Relaxed point defects in S3Li8As2Ga2 (P-3m1)

Each is one defect in a periodic cell, named by the atoms that it adds and removes. Nearby atoms may have rearranged, and its site needn't be the most stable one. Unless it was free, the lattice is the bulk crystal's, which may come from another functional.

One S vacancy (As14Ga14Li56S20), relaxed in r2SCAN:
104
Lattice="-8.0377 -6.9609 0 10.0472 -3.4804 0 0 0 18.2008" pbc="T T T"
S 2.01 -10.438 0.009
S -4.017 -6.962 0.003
S 0.003 -6.963 0.009
S 4.016 -6.962 0.009
S -2.009 -3.48 0.005
S 2.009 -3.478 0.003
S 6.027 -3.482 0.003
Li -2.008 -8.122 0.825
Li 2.009 -8.121 0.808
Li -4.02 -4.641 0.825
Li 0.001 -4.641 0.825
Li 4.017 -4.641 0.825
Li 8.038 -4.639 0.825
Li 2.01 -1.159 0.825
Li -4.019 -6.959 2.469
Li -0.005 -6.958 2.467
Li 4.023 -6.958 2.467
Li -2.009 -3.48 2.47
Li 2.008 -3.481 2.469
Li 6.03 -3.481 2.469
Li 0 -0.005 2.467
S -2.004 -8.12 3.287
S -4.025 -4.64 3.288
S 0.002 -4.647 3.288
S 4.017 -4.646 3.287
S 8.042 -4.636 3.288
S 2.006 -1.156 3.287
Li -0.005 -9.283 4.118
Li -6.024 -5.804 4.118
Li -2.011 -5.802 4.113
Li 2.01 -5.796 4.118
Li 6.028 -5.799 4.113
Li 0.002 -2.321 4.113
Li 4.019 -2.32 4.113
Li -2.011 -8.118 5.734
Li -4.02 -4.638 5.733
Li -0.002 -4.643 5.733
Li 4.022 -4.641 5.734
Li 8.041 -4.641 5.733
Li 2.008 -1.163 5.734
Li 2.009 -8.121 5.765
As -0.004 -9.283 6.831
As -6.025 -5.803 6.831
As -2.012 -5.8 6.841
As 2.01 -5.797 6.831
As 6.03 -5.799 6.841
As 0 -2.323 6.841
As 4.019 -2.32 6.84
Ga -4.02 -6.962 7.887
Ga -0.001 -6.96 7.88
Ga 4.02 -6.961 7.88
Ga -2.009 -3.48 7.887
Ga 2.011 -3.48 7.887
Ga 6.027 -3.479 7.887
Ga 0 -0.001 7.88
Ga 2.01 -10.439 10.314
Ga -4.017 -6.962 10.319
Ga 0.002 -6.962 10.314
Ga 4.017 -6.962 10.314
Ga -2.009 -3.48 10.319
Ga 2.01 -3.479 10.319
Ga 6.027 -3.481 10.319
As -2.007 -8.121 11.363
As 2.009 -8.121 11.362
As -4.02 -4.64 11.361
As 0 -4.642 11.361
As 4.017 -4.643 11.363
As 8.039 -4.64 11.361
As 2.008 -1.158 11.363
Li 0.001 -9.282 12.469
Li -6.028 -5.799 12.469
Li -2.011 -5.8 12.469
Li 2.008 -5.801 12.469
Li 6.029 -5.8 12.469
Li 0 -2.322 12.469
Li 4.019 -2.32 12.466
Li -2.008 -8.121 14.092
Li 2.009 -8.121 14.093
Li -4.02 -4.64 14.093
Li 0 -4.642 14.093
Li 4.019 -4.642 14.092
Li 8.039 -4.64 14.093
Li 2.009 -1.159 14.092
S 0.001 -9.281 14.92
S -6.029 -5.8 14.92
S -2.01 -5.8 14.919
S 2.009 -5.801 14.92
S 6.029 -5.801 14.919
S 0 -2.321 14.919
S 4.019 -2.32 14.916
Li 2.01 -10.44 15.74
Li -4.018 -6.961 15.737
Li 0.001 -6.962 15.74
Li 4.018 -6.962 15.74
Li -2.009 -3.48 15.738
Li 2.009 -3.48 15.737
Li 6.028 -3.481 15.737
Li -0.001 -9.282 17.386
Li -6.027 -5.801 17.386
Li -2.009 -5.801 17.385
Li 2.009 -5.799 17.386
Li 6.027 -5.801 17.385
Li 0 -2.319 17.385
Li 4.019 -2.32 17.382
